Relaxed structures: C2/m ZnV2O6(001) on Pnma Ca3SiO(100)

4 cells of ZnV2O6(001) on 1 of Ca3SiO(100), with [010] along [001]; the film is strained by +1.8% and −4.9% in the plane and +3.6% along its normal. The learned potential PET-MAD placed the film on the substrate, for up to three pairs of terminations. DFT then relaxed up to 6 Å on each side of the interface, with the rest of the substrate held and the rest of the film rigid, and the same atoms of each slab alone.

The interface (42 Ca, 110 O, 14 Si, 32 V and 16 Zn atoms), relaxed in r2SCAN+rVV10:
214
Lattice="6.652 0 0 0 9.3745 0 0 0 61.44" pbc="T T F"
Ca 5.477 0.033 6.855
Ca 5.481 4.658 6.856
Ca 3.089 2.345 7.983
O 3.501 0.025 8.062
O 3.502 4.664 8.061
Ca 3.345 7.03 8.097
Si 6.503 7.036 8.242
Si 6.562 2.344 8.297
Ca 1.514 4.781 9.511
Ca 1.516 9.281 9.51
Ca 4.82 0.141 9.94
Ca 4.82 4.543 9.94
O 6.646 0.004 11.416
Ca 0.231 2.344 11.418
O 6.646 4.683 11.416
Si 3.283 7.032 11.381
Ca 6.483 7.031 11.39
Si 3.294 2.345 11.455
Ca 1.707 4.842 12.996
Ca 1.707 9.219 12.996
Ca 5.033 0.155 13.085
Ca 5.033 4.532 13.085
O 3.326 0 14.699
Ca 3.108 2.344 14.696
Si 6.649 2.344 14.715
O 3.326 4.687 14.699
Si 0.003 7.031 14.682
Ca 3.544 7.031 14.702
Ca 1.619 4.842 16.312
Ca 1.619 9.219 16.312
Ca 4.945 0.155 16.401
Ca 4.945 4.532 16.401
O 0 0 18.015
Ca 0.218 2.344 18.012
Si 3.329 2.344 18.031
O 0 4.687 18.015
Si 3.323 7.031 17.998
Ca 6.434 7.031 18.018
Ca 1.707 4.842 19.628
Ca 1.707 9.219 19.628
Ca 5.033 0.155 19.717
Ca 5.033 4.532 19.717
O 3.326 0 21.331
Ca 3.108 2.344 21.328
Si 6.649 2.344 21.347
O 3.326 4.687 21.331
Si 0.003 7.031 21.314
Ca 3.544 7.031 21.334
Ca 1.619 4.842 22.944
Ca 1.619 9.219 22.944
Ca 4.945 0.155 23.033
Ca 4.945 4.532 23.033
Si 3.351 7.025 24.527
Ca 0.15 2.336 24.63
Si 3.35 2.335 24.572
O 6.651 4.703 24.589
Ca 6.449 7.037 24.623
O 0.007 9.36 24.624
Ca 1.815 4.795 26.15
Ca 1.836 9.246 26.195
Ca 5.113 4.631 26.488
Ca 5.176 0.056 26.608
Si 0.202 2.459 27.585
Si 0.041 7.018 27.729
O 3.266 4.662 27.818
O 3.271 9.307 27.878
Ca 3.361 2.305 27.973
Ca 3.605 6.977 28.161
Ca 1.585 4.472 29.456
Ca 1.72 9.128 29.697
O 4.562 2.495 29.902
O 2.031 6.79 29.871
O 6.258 0.483 29.961
V 6.356 2.1 30.012
O 1.97 2.096 30.111
V 6.342 6.823 30.195
O 4.543 6.936 30.36
O 6.5 5.246 30.605
V 3.426 1.876 31.077
O 3.55 0.206 31.237
V 3.094 6.422 31.195
O 2.816 4.757 31.376
O 0.268 7.929 31.4
O 6.639 2.795 31.595
O 2.708 7.334 32.548
O 3.758 2.594 32.563
Zn 5.686 3.704 32.958
Zn 0.8 8.448 33.122
Zn 3.963 8.767 33.117
Zn 2.479 3.973 33.211
O 5.705 0.176 33.654
O 2.247 0.34 33.73
O 0.735 4.867 33.668
O 4.269 5.001 33.683
O 5.759 2.682 34.679
O 0.7 7.366 34.718
O 2.336 2.799 34.832
O 4.145 7.464 34.763
V 5.714 1.091 35.115
V 0.751 5.755 35.124
V 2.352 1.188 35.215
V 4.132 5.863 35.157
O 2.428 5.583 35.732
O 0.703 0.905 35.844
O 4.056 0.91 35.768
O 5.758 5.588 35.847
O 0.741 4.043 36.486
O 4.067 4.043 36.486
O 2.404 8.73 36.486
O 5.73 8.73 36.486
V 2.403 3.822 37.142
V 5.729 3.822 37.142
V 0.74 8.509 37.142
V 4.066 8.509 37.142
O 2.404 2.208 37.558
O 5.73 2.208 37.558
O 0.741 6.895 37.558
O 4.067 6.895 37.558
O 0.741 0.008 38.579
O 4.067 0.008 38.579
O 2.404 4.696 38.579
O 5.73 4.696 38.579
Zn 2.404 1.188 39.269
Zn 5.729 1.188 39.269
Zn 0.741 5.875 39.269
Zn 4.066 5.875 39.269
O 0.741 2.366 39.959
O 4.067 2.366 39.959
O 2.404 7.053 39.959
O 5.73 7.053 39.959
O 2.406 0.168 40.981
O 5.732 0.168 40.981
O 0.743 4.855 40.981
O 4.069 4.855 40.981
V 0.742 3.24 41.396
V 4.068 3.24 41.396
V 2.405 7.928 41.396
V 5.731 7.928 41.396
O 2.405 3.02 42.052
O 5.731 3.02 42.052
O 0.742 7.708 42.052
O 4.068 7.708 42.052
O 0.741 1.469 42.694
O 4.067 1.469 42.694
O 2.404 6.157 42.694
O 5.73 6.157 42.694
V 2.403 1.249 43.349
V 5.729 1.249 43.349
V 0.74 5.936 43.349
V 4.066 5.936 43.349
O 0.741 4.322 43.765
O 4.067 4.322 43.765
O 2.404 9.009 43.765
O 5.73 9.009 43.765
O 2.404 2.123 44.786
O 5.73 2.123 44.786
O 0.741 6.81 44.786
O 4.067 6.81 44.786
Zn 0.741 3.302 45.476
Zn 4.066 3.302 45.476
Zn 2.404 7.989 45.476
Zn 5.729 7.989 45.476
O 2.404 4.48 46.167
O 5.73 4.48 46.167
O 0.741 9.167 46.167
O 4.067 9.167 46.167
O 0.743 2.282 47.188
O 4.069 2.282 47.188
O 2.406 6.969 47.188
O 5.732 6.969 47.188
V 0.742 0.667 47.603
V 4.068 0.667 47.603
V 2.405 5.355 47.603
V 5.731 5.355 47.603
O 2.405 0.447 48.26
O 5.731 0.447 48.26
O 0.742 5.134 48.26
O 4.068 5.134 48.26
O 2.404 3.584 48.901
O 5.73 3.584 48.901
O 0.741 8.271 48.901
O 4.067 8.271 48.901
V 0.741 3.384 49.574
V 4.067 3.384 49.574
V 2.404 8.071 49.574
V 5.73 8.071 49.574
O 0.743 1.783 50.024
O 4.069 1.783 50.024
O 2.406 6.47 50.024
O 5.732 6.47 50.024
O 0.742 4.262 50.99
O 4.068 4.262 50.99
O 2.405 8.949 50.99
O 5.731 8.949 50.99
Zn 0.743 0.75 51.717
Zn 4.069 0.75 51.717
Zn 2.406 5.438 51.717
Zn 5.732 5.438 51.717
O 2.407 1.844 52.491
O 5.733 1.844 52.491
O 0.744 6.531 52.491
O 4.07 6.531 52.491
O 2.408 4.35 53.373
O 5.734 4.35 53.373
O 0.745 9.037 53.373
O 4.071 9.037 53.373
V 2.406 2.796 53.871
V 5.732 2.796 53.871
V 0.743 7.484 53.871
V 4.069 7.484 53.871
O 0.742 2.546 54.593
O 4.068 2.546 54.593
O 2.405 7.233 54.593
O 5.731 7.233 54.593

The strained slab of C2/m ZnV2O6(001) alone (96 O, 32 V and 16 Zn atoms), relaxed in r2SCAN+rVV10:
144
Lattice="6.652 0 0 0 9.3745 0 0 0 38.4" pbc="T T F"
O 2.396 1.937 6.976
O 5.722 1.937 6.976
O 0.733 6.624 6.976
O 4.059 6.624 6.976
V 0.733 1.673 7.692
V 4.059 1.673 7.692
V 2.396 6.36 7.692
V 5.722 6.36 7.692
O 0.733 0.114 8.181
O 4.059 0.114 8.181
O 2.396 4.801 8.181
O 5.722 4.801 8.181
O 0.733 2.609 9.083
O 4.059 2.609 9.083
O 2.396 7.296 9.083
O 5.722 7.296 9.083
Zn 2.396 3.723 9.845
Zn 5.722 3.723 9.845
Zn 0.733 8.41 9.845
Zn 4.059 8.41 9.845
O 2.396 0.201 10.563
O 5.722 0.201 10.563
O 0.733 4.888 10.563
O 4.059 4.888 10.563
O 2.395 2.688 11.534
O 5.721 2.688 11.534
O 0.732 7.375 11.534
O 4.059 7.375 11.534
V 2.395 1.088 11.979
V 5.721 1.088 11.979
V 0.732 5.775 11.979
V 4.058 5.775 11.979
O 0.732 0.873 12.643
O 4.058 0.873 12.643
O 2.395 5.561 12.643
O 5.721 5.56 12.643
O 0.732 4.018 13.324
O 4.058 4.018 13.324
O 2.395 8.705 13.324
O 5.721 8.705 13.324
V 2.395 3.797 13.979
V 5.721 3.797 13.979
V 0.732 8.484 13.979
V 4.058 8.484 13.979
O 2.395 2.183 14.395
O 5.721 2.183 14.395
O 0.732 6.87 14.395
O 4.058 6.87 14.395
O 2.396 4.671 15.416
O 5.722 4.671 15.416
O 0.733 9.358 15.416
O 4.059 9.358 15.416
Zn 2.395 1.163 16.106
Zn 5.721 1.163 16.106
Zn 0.732 5.85 16.106
Zn 4.058 5.85 16.106
O 0.732 2.341 16.797
O 4.058 2.341 16.797
O 2.395 7.028 16.797
O 5.721 7.028 16.797
O 2.397 0.143 17.818
O 5.723 0.143 17.818
O 0.734 4.83 17.818
O 4.06 4.83 17.818
V 0.733 3.216 18.233
V 4.059 3.216 18.233
V 2.396 7.903 18.233
V 5.722 7.903 18.233
O 2.396 2.995 18.89
O 5.722 2.995 18.89
O 0.733 7.683 18.89
O 4.059 7.683 18.89
O 0.732 1.444 19.531
O 4.058 1.444 19.531
O 2.395 6.132 19.531
O 5.721 6.132 19.531
V 2.395 1.224 20.186
V 5.721 1.224 20.186
V 0.732 5.911 20.186
V 4.058 5.911 20.186
O 0.732 4.297 20.602
O 4.058 4.297 20.602
O 2.395 8.984 20.602
O 5.721 8.984 20.602
O 2.396 2.098 21.624
O 5.722 2.098 21.624
O 0.733 6.785 21.624
O 4.059 6.785 21.624
Zn 0.732 3.277 22.313
Zn 4.058 3.277 22.313
Zn 2.395 7.964 22.313
Zn 5.721 7.964 22.313
O 2.395 4.455 23.004
O 5.721 4.455 23.004
O 0.732 9.142 23.004
O 4.058 9.142 23.004
O 0.734 2.257 24.026
O 4.06 2.257 24.026
O 2.397 6.945 24.026
O 5.723 6.945 24.026
V 0.733 0.642 24.44
V 4.059 0.642 24.44
V 2.396 5.33 24.44
V 5.722 5.33 24.44
O 2.396 0.422 25.097
O 5.722 0.422 25.097
O 0.733 5.109 25.097
O 4.059 5.109 25.097
O 2.395 3.559 25.738
O 5.721 3.559 25.738
O 0.732 8.246 25.738
O 4.058 8.246 25.738
V 0.732 3.359 26.412
V 4.058 3.359 26.412
V 2.395 8.046 26.412
V 5.721 8.046 26.412
O 0.735 1.758 26.861
O 4.061 1.758 26.861
O 2.397 6.446 26.861
O 5.723 6.446 26.861
O 0.733 4.237 27.828
O 4.059 4.237 27.828
O 2.396 8.924 27.828
O 5.722 8.924 27.828
Zn 0.734 0.726 28.554
Zn 4.06 0.726 28.554
Zn 2.397 5.413 28.554
Zn 5.723 5.413 28.554
O 2.399 1.819 29.328
O 5.725 1.819 29.328
O 0.736 6.506 29.328
O 4.062 6.506 29.328
O 2.399 4.325 30.21
O 5.725 4.325 30.21
O 0.736 9.012 30.21
O 4.062 9.012 30.21
V 2.398 2.771 30.708
V 5.724 2.771 30.708
V 0.735 7.459 30.708
V 4.061 7.459 30.708
O 0.734 2.521 31.43
O 4.06 2.521 31.43
O 2.397 7.208 31.43
O 5.723 7.208 31.43

The interface (42 Ca, 110 O, 14 Si, 32 V and 16 Zn atoms), relaxed in r2SCAN+rVV10:
214
Lattice="6.652 0 0 0 9.3745 0 0 0 61.44" pbc="T T F"
Ca 1.133 4.714 6.835
Ca 1.132 9.354 6.835
Ca 3.561 7.03 7.938
Ca 3.322 2.344 8.048
O 3.124 4.708 8.025
O 3.124 9.35 8.025
Si 0.129 2.345 8.242
Si 0.075 7.033 8.278
Ca 5.101 0.086 9.545
Ca 5.102 4.599 9.545
Ca 1.805 4.823 9.886
Ca 1.804 9.234 9.886
Ca 0.161 2.344 11.376
Si 3.381 2.345 11.383
O 0.014 4.689 11.406
Si 3.365 7.034 11.413
Ca 6.421 7.03 11.41
O 0.014 9.372 11.406
Ca 1.707 4.842 12.986
Ca 1.707 9.219 12.986
Ca 5.033 0.155 13.075
Ca 5.033 4.532 13.075
O 3.326 0 14.688
Ca 3.108 2.344 14.685
Si 6.649 2.344 14.705
O 3.326 4.687 14.688
Si 0.003 7.031 14.672
Ca 3.544 7.031 14.691
Ca 1.619 4.842 16.302
Ca 1.619 9.219 16.302
Ca 4.945 0.155 16.391
Ca 4.945 4.532 16.391
O 0 0 18.004
Ca 0.218 2.344 18.001
Si 3.329 2.344 18.021
O 0 4.687 18.004
Si 3.323 7.031 17.988
Ca 6.434 7.031 18.007
Ca 1.707 4.842 19.618
Ca 1.707 9.219 19.618
Ca 5.033 0.155 19.707
Ca 5.033 4.532 19.707
O 3.326 0 21.32
Ca 3.108 2.344 21.317
Si 6.649 2.344 21.337
O 3.326 4.687 21.32
Si 0.003 7.031 21.304
Ca 3.544 7.031 21.323
Ca 1.619 4.842 22.934
Ca 1.619 9.219 22.934
Ca 4.945 0.155 23.023
Ca 4.945 4.532 23.023
Si 3.284 2.342 24.548
O 6.637 0.013 24.58
Ca 0.199 2.347 24.609
O 6.633 4.673 24.611
Si 3.281 7.021 24.554
Ca 6.506 7.024 24.631
Ca 4.862 0.105 26.186
Ca 4.867 4.565 26.247
Ca 1.567 9.319 26.443
Ca 1.539 4.732 26.52
Si 6.473 7.131 27.596
Si 6.627 2.34 27.73
O 3.386 9.344 27.822
O 3.39 4.619 27.884
Ca 3.262 6.987 27.994
Ca 3.041 2.291 28.172
Ca 5.056 9.151 29.464
Ca 4.934 4.438 29.719
O 4.62 2.097 29.878
O 2.082 7.185 29.935
O 0.378 5.182 30.028
V 0.286 6.796 30.051
O 4.68 6.79 30.125
V 0.311 2.123 30.197
O 2.11 2.241 30.372
O 0.159 0.539 30.584
V 3.228 6.566 31.099
V 3.56 1.731 31.207
O 3.107 4.895 31.254
O 3.839 0.066 31.391
O 6.387 3.215 31.416
O 0 7.493 31.633
O 3.944 2.645 32.559
O 2.898 7.278 32.587
Zn 0.974 8.389 32.988
Zn 5.859 3.755 33.134
Zn 2.693 4.077 33.134
Zn 4.183 8.658 33.227
O 5.922 0.182 33.688
O 2.391 0.312 33.704
O 0.951 4.86 33.669
O 4.412 5.022 33.746
O 5.955 2.679 34.736
O 0.897 7.365 34.704
O 2.514 2.774 34.78
O 4.324 7.481 34.849
V 5.907 1.068 35.145
V 0.943 5.772 35.134
V 2.526 1.174 35.178
V 4.306 5.87 35.23
O 4.231 0.893 35.753
O 2.602 5.591 35.785
O 0.9 0.899 35.866
O 5.954 5.587 35.863
O 0.928 4.039 36.505
O 4.255 4.039 36.505
O 2.591 8.726 36.505
O 5.918 8.726 36.505
V 2.591 3.818 37.16
V 5.917 3.818 37.16
V 0.928 8.505 37.16
V 4.254 8.505 37.16
O 2.591 2.204 37.576
O 5.918 2.204 37.576
O 0.928 6.891 37.576
O 4.255 6.891 37.576
O 0.929 0.005 38.597
O 4.255 0.005 38.597
O 2.592 4.692 38.597
O 5.918 4.692 38.597
Zn 2.591 1.184 39.287
Zn 5.917 1.184 39.287
Zn 0.928 5.871 39.287
Zn 4.254 5.871 39.287
O 0.928 2.362 39.978
O 4.254 2.362 39.978
O 2.591 7.049 39.978
O 5.917 7.049 39.978
O 2.593 0.164 41
O 5.919 0.164 41
O 0.93 4.851 41
O 4.256 4.851 41
V 0.929 3.237 41.414
V 4.255 3.237 41.414
V 2.592 7.924 41.414
V 5.918 7.924 41.414
O 2.593 3.017 42.071
O 5.919 3.017 42.071
O 0.93 7.704 42.071
O 4.256 7.704 42.071
O 0.928 1.466 42.712
O 4.255 1.466 42.712
O 2.591 6.153 42.712
O 5.918 6.153 42.712
V 2.591 1.245 43.368
V 5.917 1.245 43.368
V 0.928 5.932 43.368
V 4.254 5.932 43.368
O 0.928 4.318 43.784
O 4.255 4.318 43.784
O 2.591 9.005 43.784
O 5.918 9.005 43.784
O 2.592 2.119 44.805
O 5.918 2.119 44.805
O 0.929 6.806 44.805
O 4.255 6.806 44.805
Zn 0.928 3.298 45.495
Zn 4.254 3.298 45.495
Zn 2.591 7.985 45.495
Zn 5.917 7.985 45.495
O 2.591 4.476 46.185
O 5.917 4.476 46.185
O 0.928 9.163 46.185
O 4.254 9.163 46.185
O 0.93 2.278 47.207
O 4.256 2.278 47.207
O 2.593 6.966 47.207
O 5.919 6.966 47.207
V 0.929 0.664 47.622
V 4.255 0.664 47.622
V 2.592 5.351 47.622
V 5.918 5.351 47.622
O 2.593 0.443 48.278
O 5.919 0.443 48.278
O 0.93 5.131 48.278
O 4.256 5.131 48.278
O 2.591 3.58 48.92
O 5.918 3.58 48.92
O 0.928 8.267 48.92
O 4.255 8.267 48.92
V 0.928 3.38 49.593
V 4.254 3.38 49.593
V 2.591 8.067 49.593
V 5.917 8.067 49.593
O 0.931 1.779 50.042
O 4.257 1.779 50.042
O 2.594 6.467 50.042
O 5.92 6.467 50.042
O 0.93 4.258 51.009
O 4.255 4.258 51.009
O 2.592 8.945 51.009
O 5.918 8.945 51.009
Zn 0.931 0.747 51.735
Zn 4.257 0.747 51.735
Zn 2.594 5.434 51.735
Zn 5.92 5.434 51.735
O 2.595 1.84 52.509
O 5.921 1.84 52.509
O 0.932 6.527 52.509
O 4.258 6.527 52.509
O 2.595 4.346 53.391
O 5.921 4.346 53.391
O 0.933 9.033 53.391
O 4.258 9.033 53.391
V 2.594 2.792 53.889
V 5.92 2.792 53.889
V 0.931 7.48 53.889
V 4.257 7.48 53.889
O 0.93 2.542 54.612
O 4.256 2.542 54.612
O 2.593 7.229 54.612
O 5.919 7.229 54.612

The interface (42 Ca, 110 O, 14 Si, 32 V and 16 Zn atoms), relaxed in r2SCAN+rVV10:
214
Lattice="6.652 0 0 0 9.3745 0 0 0 61.44" pbc="T T F"
Ca 5.628 0.009 6.881
Ca 0.983 4.698 6.866
Ca 3.203 2.325 8.034
O 2.995 4.676 8.03
Ca 3.449 6.996 8.038
O 3.622 9.363 8.048
Si 0.02 2.321 8.293
Si 6.605 7.003 8.29
Ca 5.02 4.564 9.61
Ca 1.603 9.251 9.551
Ca 4.888 0.121 9.941
Ca 1.727 4.808 9.903
Ca 0.203 2.337 11.426
Si 3.336 2.372 11.434
O 6.641 4.684 11.443
Ca 6.446 7.028 11.428
Si 3.318 7.051 11.408
O 0.016 9.372 11.441
Ca 1.707 4.842 13.017
Ca 1.707 9.219 13.017
Ca 5.033 0.155 13.106
Ca 5.033 4.532 13.106
O 3.326 0 14.719
Ca 3.108 2.344 14.716
Si 6.649 2.344 14.736
O 3.326 4.687 14.719
Si 0.003 7.031 14.703
Ca 3.544 7.031 14.722
Ca 1.619 4.842 16.333
Ca 1.619 9.219 16.333
Ca 4.945 0.155 16.422
Ca 4.945 4.532 16.422
O 0 0 18.035
Ca 0.218 2.344 18.032
O 0 4.687 18.035
Si 3.323 7.031 18.019
Ca 6.434 7.031 18.038
Si 3.329 2.344 18.052
Ca 1.707 4.842 19.649
Ca 1.707 9.219 19.649
Ca 5.033 0.155 19.738
Ca 5.033 4.532 19.738
Ca 3.108 2.344 21.348
Si 0.003 7.031 21.335
O 3.326 0 21.351
Si 6.649 2.344 21.368
O 3.326 4.687 21.351
Ca 3.544 7.031 21.354
Ca 1.619 4.842 22.965
Ca 1.619 9.219 22.965
Ca 4.945 0.155 23.054
Ca 4.945 4.532 23.054
O 6.637 0.007 24.638
Si 3.33 2.352 24.623
O 0.008 4.691 24.635
Si 3.308 7.027 24.607
Ca 0.128 2.353 24.666
Ca 6.528 7.041 24.668
Ca 1.762 0.011 26.183
Ca 4.954 4.688 26.249
Ca 1.667 4.693 26.486
Ca 5.041 0.016 26.552
Si 6.502 7.03 27.742
Si 0.158 2.373 27.772
O 3.162 0.011 27.884
O 3.508 4.695 27.904
Ca 3.458 2.359 28.091
Ca 3.187 7.029 28.072
Ca 1.497 0.165 29.52
Ca 5.175 4.857 29.593
O 1.53 7.27 30.006
O 2.389 2.295 30.134
O 5.115 2.575 30.055
O 4.232 7.006 30.107
V 6.108 7.449 30.237
V 0.517 2.723 30.33
O 6.091 9.058 30.536
O 0.56 4.322 30.696
V 2.823 7.407 31.133
V 3.797 2.713 31.157
O 3.839 4.386 31.418
O 2.769 9.077 31.408
O 0.426 1.738 31.744
O 6.199 6.462 31.656
O 4.08 1.793 32.526
O 2.511 6.481 32.494
Zn 0.725 5.402 32.824
Zn 5.852 0.724 32.902
Zn 2.537 0.559 33.161
Zn 4.009 5.239 33.178
O 5.8 4.265 33.609
O 0.774 8.945 33.613
O 2.267 4.129 33.654
O 4.308 8.819 33.659
O 5.836 1.771 34.647
O 0.74 6.448 34.611
O 2.391 1.686 34.736
O 4.18 6.373 34.739
V 2.397 3.31 35.118
V 5.78 3.365 35.063
V 0.795 8.03 35.059
V 4.176 7.997 35.121
O 4.104 3.567 35.68
O 2.469 8.245 35.681
O 0.765 3.556 35.801
O 5.812 8.233 35.8
O 0.793 0.41 36.432
O 4.119 0.41 36.432
O 2.456 5.098 36.432
O 5.782 5.098 36.432
V 2.456 0.631 37.087
V 5.782 0.631 37.087
V 0.793 5.318 37.087
V 4.119 5.318 37.087
O 2.456 2.245 37.503
O 5.782 2.245 37.503
O 0.793 6.933 37.503
O 4.119 6.933 37.503
O 0.794 4.445 38.525
O 4.12 4.445 38.525
O 2.457 9.132 38.525
O 5.783 9.132 38.525
Zn 2.456 3.265 39.214
Zn 5.782 3.265 39.214
Zn 0.793 7.952 39.214
Zn 4.119 7.952 39.214
O 0.793 2.087 39.905
O 4.119 2.087 39.905
O 2.456 6.775 39.905
O 5.782 6.775 39.905
O 2.458 4.285 40.927
O 5.784 4.285 40.927
O 0.795 8.972 40.927
O 4.121 8.972 40.927
V 0.794 1.212 41.341
V 4.12 1.212 41.341
V 2.457 5.9 41.341
V 5.783 5.9 41.341
O 2.457 1.433 41.998
O 5.783 1.433 41.998
O 0.794 6.12 41.998
O 4.12 6.12 41.998
O 0.793 2.984 42.639
O 4.119 2.984 42.639
O 2.456 7.671 42.639
O 5.782 7.671 42.639
V 2.456 3.204 43.295
V 5.782 3.204 43.295
V 0.793 7.891 43.295
V 4.119 7.891 43.295
O 0.793 0.131 43.711
O 4.119 0.131 43.711
O 2.456 4.819 43.711
O 5.782 4.819 43.711
O 2.457 2.331 44.732
O 5.783 2.331 44.732
O 0.794 7.018 44.732
O 4.12 7.018 44.732
Zn 0.793 1.151 45.422
Zn 4.119 1.151 45.422
Zn 2.456 5.838 45.422
Zn 5.782 5.838 45.422
O 0.793 4.661 46.112
O 4.119 4.661 46.112
O 2.456 9.348 46.112
O 5.782 9.348 46.112
O 0.795 2.171 47.134
O 4.121 2.171 47.134
O 2.458 6.858 47.134
O 5.784 6.858 47.134
V 0.794 3.786 47.549
V 4.12 3.786 47.549
V 2.457 8.473 47.549
V 5.783 8.473 47.549
O 2.457 4.006 48.205
O 5.783 4.006 48.205
O 0.794 8.693 48.205
O 4.12 8.693 48.205
O 2.456 0.87 48.846
O 5.782 0.87 48.846
O 0.793 5.557 48.846
O 4.119 5.557 48.846
V 0.793 1.069 49.52
V 4.119 1.069 49.52
V 2.456 5.756 49.52
V 5.782 5.756 49.52
O 0.795 2.67 49.969
O 4.122 2.67 49.969
O 2.458 7.357 49.969
O 5.785 7.357 49.969
O 0.794 0.191 50.936
O 4.12 0.191 50.936
O 2.457 4.878 50.936
O 5.783 4.878 50.936
Zn 0.795 3.703 51.662
Zn 4.121 3.703 51.662
Zn 2.458 8.39 51.662
Zn 5.784 8.39 51.662
O 2.46 2.609 52.436
O 5.786 2.609 52.436
O 0.797 7.296 52.436
O 4.123 7.296 52.436
O 2.46 0.104 53.318
O 5.786 0.104 53.318
O 0.797 4.791 53.318
O 4.123 4.791 53.318
V 2.459 1.657 53.816
V 5.785 1.657 53.816
V 0.796 6.344 53.816
V 4.122 6.344 53.816
O 0.794 1.907 54.539
O 4.12 1.907 54.539
O 2.458 6.595 54.539
O 5.784 6.595 54.539
